Relaxed structures: I4/mmm In(110) on P63/mmc Ti2GaC(0001)

12 cells of In(110) on 16 of Ti2GaC(0001), with [1-12] along [10-10]; the film is strained by +3.4% and −5.0% in the plane and +1.7% along its normal. The learned potential PET-MAD placed the film on the substrate, for up to three pairs of terminations. DFT then relaxed up to 6 Å on each side of the interface, with the rest of the substrate held and the rest of the film rigid, and the same atoms of each slab alone.

The interface (C32Ga32In60Ti64), relaxed in r2SCAN+rVV10:
188
Lattice="-9.1931 5.3077 0 -10.7253 -7.9615 0 0 0 36" pbc="T T F"
Ga -10.724 -6.193 6.568
Ga -15.32 -3.539 6.568
Ga -12.256 -3.539 6.568
Ga -9.192 -3.539 6.568
Ga -6.127 -3.539 6.568
Ga -16.853 -0.885 6.568
Ga -13.788 -0.885 6.568
Ga -10.724 -0.885 6.568
Ga -7.66 -0.885 6.568
Ga -4.595 -0.885 6.568
Ga -1.531 -0.885 6.568
Ga -12.256 1.769 6.568
Ga -9.192 1.769 6.568
Ga -6.127 1.769 6.568
Ga -3.063 1.769 6.568
Ga -7.659 4.423 6.568
Ti -13.792 -4.423 8.694
Ti -10.727 -4.423 8.694
Ti -7.663 -4.423 8.694
Ti -18.388 -1.769 8.694
Ti -15.324 -1.769 8.694
Ti -12.259 -1.769 8.694
Ti -9.195 -1.769 8.694
Ti -6.131 -1.769 8.694
Ti -3.066 -1.769 8.694
Ti -13.792 0.885 8.694
Ti -10.727 0.885 8.694
Ti -7.663 0.885 8.694
Ti -4.598 0.885 8.694
Ti -1.534 0.885 8.694
Ti -9.195 3.539 8.694
Ti -6.131 3.539 8.694
C -12.26 -5.308 9.851
C -9.195 -5.308 9.851
C -16.856 -2.654 9.851
C -13.792 -2.654 9.851
C -10.727 -2.654 9.851
C -7.663 -2.654 9.851
C -4.599 -2.654 9.851
C -15.324 -0.001 9.851
C -12.26 -0.001 9.851
C -9.195 -0.001 9.851
C -6.131 -0.001 9.851
C -3.066 -0.001 9.851
C -0.002 -0.001 9.851
C -10.728 2.653 9.851
C -7.663 2.653 9.851
C -4.599 2.653 9.851
Ti -10.728 -6.192 10.991
Ti -15.324 -3.538 10.991
Ti -12.26 -3.538 10.991
Ti -9.196 -3.538 10.991
Ti -6.131 -3.538 10.991
Ti -16.857 -0.884 10.991
Ti -13.792 -0.884 10.991
Ti -10.728 -0.884 10.991
Ti -7.663 -0.884 10.991
Ti -4.599 -0.884 10.991
Ti -1.535 -0.884 10.991
Ti -12.26 1.769 10.991
Ti -9.196 1.769 10.991
Ti -6.131 1.769 10.991
Ti -3.067 1.769 10.991
Ti -7.663 4.423 10.991
Ga -13.79 -4.423 13.149
Ga -10.725 -4.423 13.149
Ga -7.661 -4.423 13.149
Ga -18.386 -1.769 13.149
Ga -15.322 -1.769 13.149
Ga -12.258 -1.769 13.149
Ga -9.193 -1.769 13.149
Ga -6.129 -1.769 13.149
Ga -3.064 -1.769 13.149
Ga -13.79 0.885 13.149
Ga -10.725 0.885 13.149
Ga -7.661 0.885 13.149
Ga -4.597 0.885 13.149
Ga -1.532 0.885 13.149
Ga -9.193 3.538 13.149
Ga -6.129 3.538 13.149
Ti -13.802 -6.181 15.344
Ti -10.735 -6.194 15.318
Ti -18.389 -3.532 15.321
Ti -15.316 -3.538 15.343
Ti -12.27 -3.532 15.337
Ti -9.193 -3.531 15.319
Ti -6.124 -3.53 15.332
Ti -16.844 -0.889 15.322
Ti -13.787 -0.881 15.342
Ti -10.728 -0.891 15.331
Ti -7.66 -0.889 15.332
Ti -4.606 -0.877 15.334
Ti -1.536 -0.871 15.319
Ti -12.267 1.77 15.32
Ti -9.192 1.77 15.308
Ti -6.121 1.775 15.333
C -9.191 -5.324 16.429
C -10.717 2.666 16.429
C -7.671 2.663 16.445
C -15.324 -5.301 16.51
C -12.264 -5.307 16.489
C -16.86 -2.652 16.483
C -10.724 -2.656 16.48
C -7.666 -2.653 16.485
C -13.794 -2.646 16.503
C -4.597 -2.648 16.483
C -15.314 0.008 16.487
C -12.258 0.007 16.487
C -9.191 -0.009 16.476
C -6.134 0.006 16.486
C -3.074 0.013 16.489
C -9.192 5.307 16.463
Ti -12.256 -7.075 17.595
Ti -13.784 -4.411 17.64
Ti -10.71 -4.433 17.557
Ti -7.671 -4.431 17.563
Ti -18.391 -1.767 17.601
Ti -15.327 -1.765 17.607
Ti -12.248 -1.764 17.619
Ti -9.2 -1.775 17.623
Ti -6.133 -1.766 17.619
Ti -3.053 -1.773 17.562
Ti -13.789 0.9 17.625
Ti -10.717 0.905 17.555
Ti -7.667 0.901 17.571
Ti -4.608 0.882 17.626
Ti -9.2 3.534 17.6
Ti -6.148 3.541 17.588
In -9.132 -5.172 19.916
In -10.737 -0.614 19.949
In -13.71 -6.155 20.006
In -6.311 -3.615 19.988
In -11.833 -3.536 19.977
In -15.669 -3.405 20.02
In -4.399 -0.985 19.963
In -13.786 -0.891 19.991
In -7.603 -0.762 19.971
In -0.147 0.02 20.028
In -11.105 2.451 19.95
In -7.481 2.491 20.007
In -17.828 -3.086 22.232
In -12.357 0.76 22.328
In -4.898 2.418 22.298
In -10.738 -5.901 22.384
In -2.638 -0.047 22.372
In -9.604 2.9 22.43
In -7.97 -4.075 22.456
In -5.384 -2.078 22.515
In -9.958 -1.665 22.491
In -15.261 -1.269 22.461
In -7.406 0.59 22.491
In -13.055 -3.582 22.551
In -13.185 -5.797 24.743
In -10.503 -3.807 24.743
In -15.355 -3.364 24.743
In -7.822 -1.816 24.743
In -12.674 -1.374 24.743
In -17.526 -0.931 24.743
In -5.141 0.174 24.743
In -9.993 0.617 24.743
In -14.845 1.059 24.743
In -7.311 2.607 24.743
In -12.163 3.049 24.743
In -9.482 5.04 24.743
In -10.759 -6.024 27.083
In -8.078 -4.034 27.083
In -12.93 -3.591 27.083
In -17.782 -3.149 27.083
In -5.397 -2.043 27.083
In -10.248 -1.601 27.083
In -15.1 -1.159 27.083
In -2.715 -0.053 27.083
In -7.567 0.389 27.083
In -12.419 0.832 27.083
In -4.886 2.38 27.083
In -9.738 2.822 27.083
In -13.187 -5.8 29.459
In -10.505 -3.809 29.459
In -15.357 -3.367 29.459
In -7.824 -1.819 29.459
In -12.676 -1.377 29.459
In -17.528 -0.934 29.459
In -5.143 0.171 29.459
In -9.995 0.614 29.459
In -14.846 1.056 29.459
In -7.313 2.604 29.459
In -12.165 3.046 29.459
In -9.484 5.037 29.459

The strained slab of I4/mmm In(110) alone (In60), relaxed in r2SCAN+rVV10:
60
Lattice="-9.1931 5.3077 0 -10.7253 -7.9615 0 0 0 23.04" pbc="T T F"
In -8.307 -6.155 6.803
In -13.159 -5.713 6.803
In -5.626 -4.165 6.803
In -10.478 -3.723 6.803
In -15.33 -3.28 6.803
In -2.944 -2.175 6.803
In -7.796 -1.732 6.803
In -12.648 -1.29 6.803
In -0.263 -0.184 6.803
In -5.115 0.258 6.803
In -9.967 0.7 6.803
In -7.286 2.691 6.803
In -10.732 -5.936 9.181
In -8.05 -3.946 9.181
In -12.902 -3.503 9.181
In -17.754 -3.061 9.181
In -5.369 -1.955 9.181
In -10.221 -1.513 9.181
In -15.073 -1.071 9.181
In -2.688 0.035 9.181
In -7.54 0.477 9.181
In -12.392 0.92 9.181
In -4.858 2.468 9.181
In -9.71 2.91 9.181
In -8.304 -6.155 11.52
In -13.156 -5.713 11.52
In -5.623 -4.165 11.52
In -10.475 -3.723 11.52
In -15.326 -3.281 11.52
In -2.941 -2.175 11.52
In -7.793 -1.733 11.52
In -12.645 -1.29 11.52
In -0.26 -0.184 11.52
In -5.112 0.258 11.52
In -9.964 0.7 11.52
In -7.282 2.69 11.52
In -10.73 -5.94 13.86
In -8.049 -3.95 13.86
In -12.901 -3.508 13.86
In -17.753 -3.065 13.86
In -5.368 -1.96 13.86
In -10.22 -1.517 13.86
In -15.072 -1.075 13.86
In -2.687 0.031 13.86
In -7.538 0.473 13.86
In -12.39 0.915 13.86
In -4.857 2.463 13.86
In -9.709 2.906 13.86
In -8.306 -6.158 16.237
In -13.158 -5.716 16.237
In -5.625 -4.168 16.237
In -10.476 -3.726 16.237
In -15.328 -3.283 16.237
In -2.943 -2.178 16.237
In -7.795 -1.735 16.237
In -12.647 -1.293 16.237
In -0.262 -0.187 16.237
In -5.114 0.255 16.237
In -9.966 0.697 16.237
In -7.284 2.688 16.237
